Relaxed crystal structures

Sr3RhO5 (Pmc21), relaxed in r2SCAN:
{"group": "Pmc2_1", "cell": {"a": 12.213, "b": 3.676, "c": 6.466}, "sites": [["Sr", "2a", 0, 0.2457, 0], ["Sr", "4c", 0.2474, 0.2765, 0.3319], ["Rh", "2b", 0.5, 0.1377, 0.991], ["O", "2b", 0.5, 0.2426, 0.7003], ["O", "4c", 0.1257, 0.2436, 0.6654], ["O", "4c", 0.3478, 0.2073, 0.0046]]}

Sr3RhO5 (C2/c), relaxed in r2SCAN:
{"group": "I2/a", "cell": {"a": 28.642, "b": 9.608, "c": 6.944, "beta": 125.25}, "sites": [["Rh", "4a", 0, 0, 0], ["Rh", "8f", 0.2044, 0.0024, -0.0044], ["Sr", "8f", 0.101, 0.0004, -0.0103], ["Sr", "4e", 0.25, 0.3237, 0], ["Sr", "8f", 0.1045, 0.3644, 0.0029], ["Sr", "8f", 0.9714, 0.3173, 0.0528], ["Sr", "8f", 0.8155, 0.3249, 0.9591], ["O", "8f", 0.0464, 0.1714, 0.0451], ["O", "8f", 0.0739, 0.8953, 0.2319], ["O", "8f", 0.0017, 0.9326, 0.7196], ["O", "8f", 0.1623, 0.1734, 0.9722], ["O", "8f", 0.1987, 0.9215, 0.2441], ["O", "8f", 0.1313, 0.9069, 0.7459], ["O", "4e", 0.25, 0.8406, 0], ["O", "8f", 0.2838, 0.0784, 0.2503]]}

Sr3RhO5 (P4/mbm), relaxed in r2SCAN:
{"group": "P4/mbm", "cell": {"a": 5.392, "c": 9.03}, "sites": [["Rh", "2a", 0, 0, 0], ["O", "4g", 0.1966, 0.6966, 0], ["O", "4e", 0, 0, 0.229], ["Sr", "4f", 0, 0.5, 0.2159], ["Sr", "2b", 0, 0, 0.5], ["O", "2c", 0, 0.5, 0.5]]}

Sr3RhO5 (Immm), relaxed in r2SCAN:
{"group": "Immm", "cell": {"a": 3.761, "b": 5.895, "c": 11.829}, "sites": [["Rh", "2a", 0, 0, 0], ["Sr", "2c", 0.5, 0.5, 0], ["Sr", "4j", 0.5, 0, 0.2129], ["O", "8l", 0, 0.2439, 0.1244], ["O", "2b", 0.5, 0, 0]]}

Sr3RhO5 (C2/c), relaxed in r2SCAN:
{"group": "C2/c", "cell": {"a": 12.372, "b": 5.877, "c": 7.565, "beta": 107.69}, "sites": [["Rh", "4a", 0, 0, 0], ["O", "4e", 0, 0.0663, 0.25], ["Sr", "4e", 0, 0.5128, 0.25], ["Sr", "8f", 0.2119, 0.0053, 0.3568], ["O", "8f", 0.1227, 0.2459, 0.0424], ["O", "8f", 0.1258, 0.7618, 0.0813]]}

Sr3RhO5 (P21/m), relaxed in r2SCAN:
{"group": "P2_1/m", "cell": {"a": 6.948, "b": 5.681, "c": 6.958, "beta": 102.93}, "sites": [["Rh", "2e", 0.8213, 0.25, 0.8643], ["O", "2e", 0.9731, 0.25, 0.636], ["O", "2e", 0.6912, 0.25, 0.0998], ["Sr", "2e", 0.3198, 0.25, 0.9433], ["Sr", "2e", 0.0593, 0.25, 0.3113], ["Sr", "2e", 0.619, 0.25, 0.4259], ["O", "2a", 0, 0, 0], ["O", "4f", 0.6404, 0.006, 0.7295]]}

Sr3RhO5 (P-1), relaxed in r2SCAN:
{"group": "P-1", "cell": {"a": 6.941, "b": 6.903, "c": 28.605, "alpha": 54.36, "beta": 53.86, "gamma": 88.7}, "sites": [["Rh", "1a", 0, 0, 0], ["Rh", "2i", 0.0017, 0.0089, 0.2077], ["Rh", "2i", 0.0121, 0.0124, 0.4106], ["Rh", "1b", 0, 0, 0.5], ["Sr", "2i", -0.0147, -0.011, 0.1087], ["Sr", "2i", 0.0124, 0.0186, 0.3071], ["Sr", "2i", 0.3753, 0.6409, 0.1012], ["Sr", "2i", 0.3722, 0.6294, 0.6807], ["Sr", "2i", 0.2647, 0.64, 0.2567], ["Sr", "2i", 0.2683, 0.6365, 0.8378], ["Sr", "2i", 0.3652, 0.7309, 0.9532], ["Sr", "2i", 0.3548, 0.7194, 0.5255], ["Sr", "2i", 0.3235, 0.6671, 0.3894], ["O", "2i", 0.209, 0.8652, 0.0323], ["O", "2i", 0.1237, 0.3314, 0.9773], ["O", "2i", 0.6592, 0.7957, 0.1168], ["O", "2i", 0.1283, 0.7935, 0.1793], ["O", "2i", 0.6489, 0.8639, 0.2388], ["O", "2i", 0.2061, 0.3367, 0.0899], ["O", "2i", 0.886, 0.23, 0.233], ["O", "2i", 0.3525, 0.1438, 0.1789], ["O", "2i", 0.8082, 0.6839, 0.3221], ["O", "2i", 0.8162, 0.1572, 0.3793], ["O", "2i", 0.8704, 0.6815, 0.437], ["O", "2i", 0.3482, 0.2223, 0.2943], ["O", "2i", 0.2108, 0.8754, 0.4457], ["O", "2i", 0.1363, 0.3388, 0.3927], ["O", "2i", 0.6834, 0.8118, 0.5289]]}

Sr3RhO5 (Pcca), relaxed in r2SCAN:
{"group": "Pcca", "cell": {"a": 5.392, "b": 36.147, "c": 5.391}, "sites": [["Sr", "4c", 0, 0.035, 0.25], ["Sr", "4c", 0, 0.1757, 0.25], ["Sr", "4c", 0, 0.2834, 0.25], ["Sr", "4c", 0, 0.5364, 0.25], ["Sr", "4c", 0, 0.6439, 0.25], ["Sr", "4c", 0, 0.8955, 0.25], ["Rh", "4c", 0, 0.4099, 0.25], ["Rh", "4c", 0, 0.7703, 0.25], ["O", "4c", 0, 0.1046, 0.25], ["O", "4c", 0, 0.3526, 0.25], ["O", "4c", 0, 0.4672, 0.25], ["O", "4c", 0, 0.713, 0.25], ["O", "4c", 0, 0.8276, 0.25], ["O", "4c", 0, 0.9651, 0.25], ["O", "8f", 0.1958, 0.2296, 0.0542], ["O", "8f", 0.1956, 0.4099, 0.5544]]}

Sr3RhO5 (Pnma), relaxed in r2SCAN:
{"group": "Pnma", "cell": {"a": 12.562, "b": 5.977, "c": 7.276}, "sites": [["Sr", "4c", 0.9189, 0.25, 0.9102], ["Sr", "4c", 0.2998, 0.25, 0.1253], ["Sr", "4c", 0.0753, 0.25, 0.3879], ["Rh", "4c", 0.664, 0.25, 0.7086], ["O", "8d", 0.4424, 0.9775, 0.2137], ["O", "8d", 0.2245, 0.5233, 0.3413], ["O", "4c", 0.1002, 0.25, 0.036]]}

Sr3RhO5 (Pnnm), relaxed in r2SCAN:
{"group": "Pnnm", "cell": {"a": 11.679, "b": 11.703, "c": 3.812}, "sites": [["Sr", "4g", 0.1023, 0.3866, 0], ["Sr", "4g", 0.1247, 0.8303, 0], ["Sr", "4g", 0.3592, 0.5979, 0], ["Rh", "4g", 0.3713, 0.1157, 0], ["O", "2a", 0, 0, 0], ["O", "2d", 0, 0.5, 0.5], ["O", "4g", 0.1261, 0.6103, 0], ["O", "4g", 0.2441, 0.2307, 0], ["O", "4g", 0.2614, 0.9831, 0], ["O", "4g", 0.4934, 0.2457, 0]]}
